Relaxed structures from a DFT study of NH adsorbed on β-Si3N4(0001) with 6.0 NH2 and 6.0 NH per nm²

They can include metastable forms and reference structures, such as a clean host or a free molecule. Learned potentials proposed many of the starting structures, and made any amorphous part.

A slab (H46N70Si45), relaxed in r2SCAN+rVV10 with the first 60 atoms held:
161
Lattice="13.1581 0 0 -6.5791 11.3953 0 0 0 26" pbc="T T F"
H 10.907 0.976 5
H 6.859 1.361 5
H 1.971 1.461 5
H 4.328 4.775 5
H 0.28 5.159 5
H 8.55 5.26 5
H -2.251 8.573 5
H 6.859 8.957 5
H 1.971 9.058 5
H 4.546 1.866 5.36
H -0.657 2.727 5.36
H 9.268 3.005 5.359
H -2.033 5.664 5.36
H 5.922 6.525 5.36
H 2.689 6.803 5.359
H 4.546 9.463 5.36
H -0.657 10.323 5.36
H -3.89 10.602 5.359
N 8.772 0 6.197
Si 10.487 0.212 6.197
Si 7.731 1.379 6.197
Si 1.52 2.207 6.197
N -0.203 2.392 6.197
N 4.609 2.426 6.197
N 8.752 2.779 6.197
N 2.193 3.798 6.197
Si 3.908 4.011 6.197
Si 1.152 5.177 6.197
Si 8.099 6.006 6.197
N -1.97 6.225 6.197
N 6.376 6.191 6.197
N 2.173 6.577 6.197
N -4.386 7.597 6.197
Si -2.672 7.809 6.197
Si 7.731 8.975 6.197
Si 1.52 9.804 6.197
N -0.203 9.989 6.197
N 4.609 10.023 6.197
N -4.406 10.375 6.197
N 4.386 0 7.649
N 10.985 1.02 7.649
N 1.97 1.372 7.649
N 6.782 1.406 7.649
Si 5.059 1.591 7.649
Si -1.152 2.42 7.649
Si 9.251 3.586 7.649
N -2.193 3.799 7.649
N 4.406 4.818 7.649
N 0.203 5.205 7.649
N 8.549 5.171 7.649
Si -1.52 5.389 7.649
Si 5.427 6.218 7.649
Si 2.672 7.384 7.649
N 4.386 7.597 7.649
N -2.173 8.617 7.649
N 1.97 8.969 7.649
N 6.782 9.003 7.649
Si 5.059 9.188 7.649
Si -1.152 10.017 7.649
Si -3.908 11.183 7.649
N 8.772 0.001 9.134
Si 10.494 0.201 9.102
Si 7.737 1.391 9.101
Si 1.509 2.193 9.113
N -0.221 2.392 9.099
N 4.62 2.421 9.09
N 8.759 2.795 9.099
N 2.188 3.794 9.136
Si 3.909 4 9.102
Si 1.156 5.184 9.103
Si 8.079 6.006 9.104
N -1.965 6.212 9.096
N 6.356 6.184 9.098
N 2.175 6.589 9.095
N 8.772 7.595 9.138
Si -2.672 7.796 9.081
Si 7.735 8.998 9.11
Si 1.511 9.804 9.1
N -0.212 9.991 9.09
N 4.609 10.008 9.094
N -4.391 10.386 9.093
Si 5.063 1.59 10.549
N -2.153 8.605 10.531
Si -1.169 10.032 10.531
N 4.391 0.008 10.622
N 10.98 1.009 10.557
N 1.959 1.363 10.563
N 6.791 1.418 10.556
Si -1.162 2.41 10.562
Si 9.242 3.605 10.562
N 4.404 4.801 10.559
N 0.209 5.226 10.561
N 8.522 5.176 10.566
Si -1.507 5.392 10.56
Si 5.407 6.208 10.559
Si 2.659 7.392 10.559
N 4.372 7.594 10.648
N 1.934 8.965 10.56
N 6.781 8.988 10.551
Si 5.076 9.176 10.552
Si -3.924 11.153 10.612
N -2.197 3.807 10.664
N -0.159 2.418 11.944
N 4.559 2.449 11.94
N 8.751 2.728 11.949
N -2.033 6.281 11.947
N 2.164 6.519 11.947
Si -2.776 7.821 11.915
N 4.546 10.047 11.925
Si 10.469 0.223 12.014
Si 7.719 1.37 12.013
Si 1.539 2.191 12.022
Si 3.891 4.021 12.021
Si 1.143 5.148 12.019
Si 8.084 6.002 12.028
N 6.396 6.217 11.954
Si 7.737 9.035 12.023
Si 1.541 9.803 12.019
N -0.182 10.017 11.959
N -4.331 10.278 11.962
N 8.758 -0.001 12.179
N 2.186 3.79 12.182
N 8.736 7.595 12.199
H -0.439 10.818 12.546
H 4.097 1.82 12.6
H 9.516 2.667 12.621
H -0.493 3.101 12.623
H -2.514 5.645 12.59
H 2.936 6.451 12.612
H 6.09 6.943 12.606
H 4.172 9.414 12.629
H -1.044 8.932 12.982
H 1.965 0.322 13.347
H -3.257 10.109 13.348
N 10.906 1.123 13.425
N 2.117 1.328 13.397
N 6.699 1.268 13.414
N 4.317 4.929 13.429
N 0.13 5.066 13.419
N 8.678 5.181 13.432
N -1.965 8.602 13.4
N 6.708 8.899 13.423
N 2.067 8.968 13.429
H 11.889 1.324 13.544
H 6.01 2.002 13.517
H -0.586 5.766 13.533
H 1.826 7.995 13.543
H 8.386 4.223 13.562
H 5.29 5.171 13.551
H 6.068 9.669 13.559
H -1.797 7.863 14.078
N -2.61 9.714 14.08
H -1.881 10.409 14.237
H 10.496 0.777 14.282
H 7.21 1.12 14.275
H 1.905 1.72 14.303
H 3.906 4.583 14.284
H 0.604 4.857 14.286
H 8.571 5.716 14.283
H 7.259 8.764 14.263
H 2.033 9.484 14.296

A slab (H46N70Si45), relaxed in r2SCAN+rVV10 with the first 60 atoms held:
161
Lattice="13.1581 0 0 -6.5791 11.3953 0 0 0 26" pbc="T T F"
H 10.907 0.976 5
H 6.859 1.361 5
H 1.971 1.461 5
H 4.328 4.775 5
H 0.28 5.159 5
H 8.55 5.26 5
H -2.251 8.573 5
H 6.859 8.957 5
H 1.971 9.058 5
H 4.546 1.866 5.36
H -0.657 2.727 5.36
H 9.268 3.005 5.359
H -2.033 5.664 5.36
H 5.922 6.525 5.36
H 2.689 6.803 5.359
H 4.546 9.463 5.36
H -0.657 10.323 5.36
H -3.89 10.602 5.359
N 8.772 0 6.197
Si 10.487 0.212 6.197
Si 7.731 1.379 6.197
Si 1.52 2.207 6.197
N -0.203 2.392 6.197
N 4.609 2.426 6.197
N 8.752 2.779 6.197
N 2.193 3.798 6.197
Si 3.908 4.011 6.197
Si 1.152 5.177 6.197
Si 8.099 6.006 6.197
N -1.97 6.225 6.197
N 6.376 6.191 6.197
N 2.173 6.577 6.197
N -4.386 7.597 6.197
Si -2.672 7.809 6.197
Si 7.731 8.975 6.197
Si 1.52 9.804 6.197
N -0.203 9.989 6.197
N 4.609 10.023 6.197
N -4.406 10.375 6.197
N 4.386 0 7.649
N 10.985 1.02 7.649
N 1.97 1.372 7.649
N 6.782 1.406 7.649
Si 5.059 1.591 7.649
Si -1.152 2.42 7.649
Si 9.251 3.586 7.649
N -2.193 3.799 7.649
N 4.406 4.818 7.649
N 0.203 5.205 7.649
N 8.549 5.171 7.649
Si -1.52 5.389 7.649
Si 5.427 6.218 7.649
Si 2.672 7.384 7.649
N 4.386 7.597 7.649
N -2.173 8.617 7.649
N 1.97 8.969 7.649
N 6.782 9.003 7.649
Si 5.059 9.188 7.649
Si -1.152 10.017 7.649
Si -3.908 11.183 7.649
N 8.773 -0.001 9.122
Si 10.491 0.199 9.101
Si 7.736 1.388 9.105
Si 1.505 2.204 9.106
N -0.222 2.392 9.097
N 4.62 2.416 9.093
N 8.756 2.795 9.095
N 2.192 3.797 9.132
Si 3.914 3.997 9.103
Si 1.161 5.188 9.102
Si 8.08 6.004 9.104
N -1.965 6.212 9.097
N 6.357 6.188 9.098
N 2.179 6.591 9.096
N 8.767 7.595 9.135
Si -2.675 7.795 9.084
Si 7.734 8.992 9.105
Si 1.512 9.805 9.102
N -0.215 9.984 9.093
N 4.619 10.009 9.095
N -4.399 10.387 9.094
N -2.181 8.61 10.538
Si -1.158 10.02 10.547
N 4.388 0.003 10.62
N 10.98 1.001 10.556
N 1.95 1.371 10.558
N 6.797 1.411 10.557
Si 5.081 1.586 10.554
Si -1.167 2.398 10.561
Si 9.238 3.596 10.56
N 4.408 4.801 10.559
N 0.213 5.22 10.557
N 8.533 5.181 10.564
Si -1.502 5.373 10.55
Si 5.408 6.208 10.559
Si 2.66 7.403 10.56
N 1.953 8.977 10.559
N 6.793 9.013 10.562
Si 5.072 9.185 10.56
Si -3.908 11.194 10.563
N 10.96 3.795 10.655
N 4.38 7.598 10.653
N -0.159 2.404 11.938
N 4.555 2.447 11.932
N 8.735 2.731 11.941
N -2.024 6.244 11.944
N 6.414 6.228 11.944
N 2.164 6.524 11.943
Si -2.725 7.792 11.928
N -0.179 9.971 11.938
N 4.56 10.053 11.941
N -4.371 10.309 11.938
Si 10.457 0.225 12.02
Si 7.713 1.361 12.044
Si 1.536 2.197 12.026
Si 3.893 4.017 12.019
Si 1.143 5.152 12.02
Si 8.101 6.003 12.027
Si 7.724 8.991 12.027
Si 1.514 9.803 12.026
N 2.188 3.793 12.181
N -4.391 7.604 12.206
N 2.175 11.385 12.16
H 4.152 1.811 12.62
H 9.483 2.69 12.632
H -0.511 3.054 12.638
H -2.499 5.608 12.588
H 2.926 6.47 12.62
H 6.079 6.91 12.624
H 4.146 9.421 12.625
H -3.646 10.307 12.702
H -0.75 10.292 12.745
N 10.878 1.131 13.425
N 2.107 1.384 13.431
N 4.329 4.924 13.426
N 0.139 5.066 13.425
N 8.678 5.182 13.437
H -0.972 8.374 13.355
N 6.728 8.907 13.438
N 2.065 8.983 13.441
N 6.849 1.46 13.526
H 6.132 2.176 13.529
N -1.989 8.503 13.474
H 6.053 9.651 13.55
H 1.894 0.41 13.581
H 11.852 1.298 13.626
H 8.384 4.222 13.561
H 5.309 5.13 13.56
H -0.571 5.768 13.56
H 1.814 8.017 13.588
N -2.321 9.889 13.802
H 6.434 0.607 13.88
H -2.295 7.845 14.197
H 10.347 0.912 14.255
H 2.099 1.915 14.288
H 3.907 4.588 14.281
H 0.617 4.838 14.284
H 8.549 5.709 14.291
H 7.261 8.776 14.287
H 2.062 9.523 14.294
H -2.136 9.962 14.803
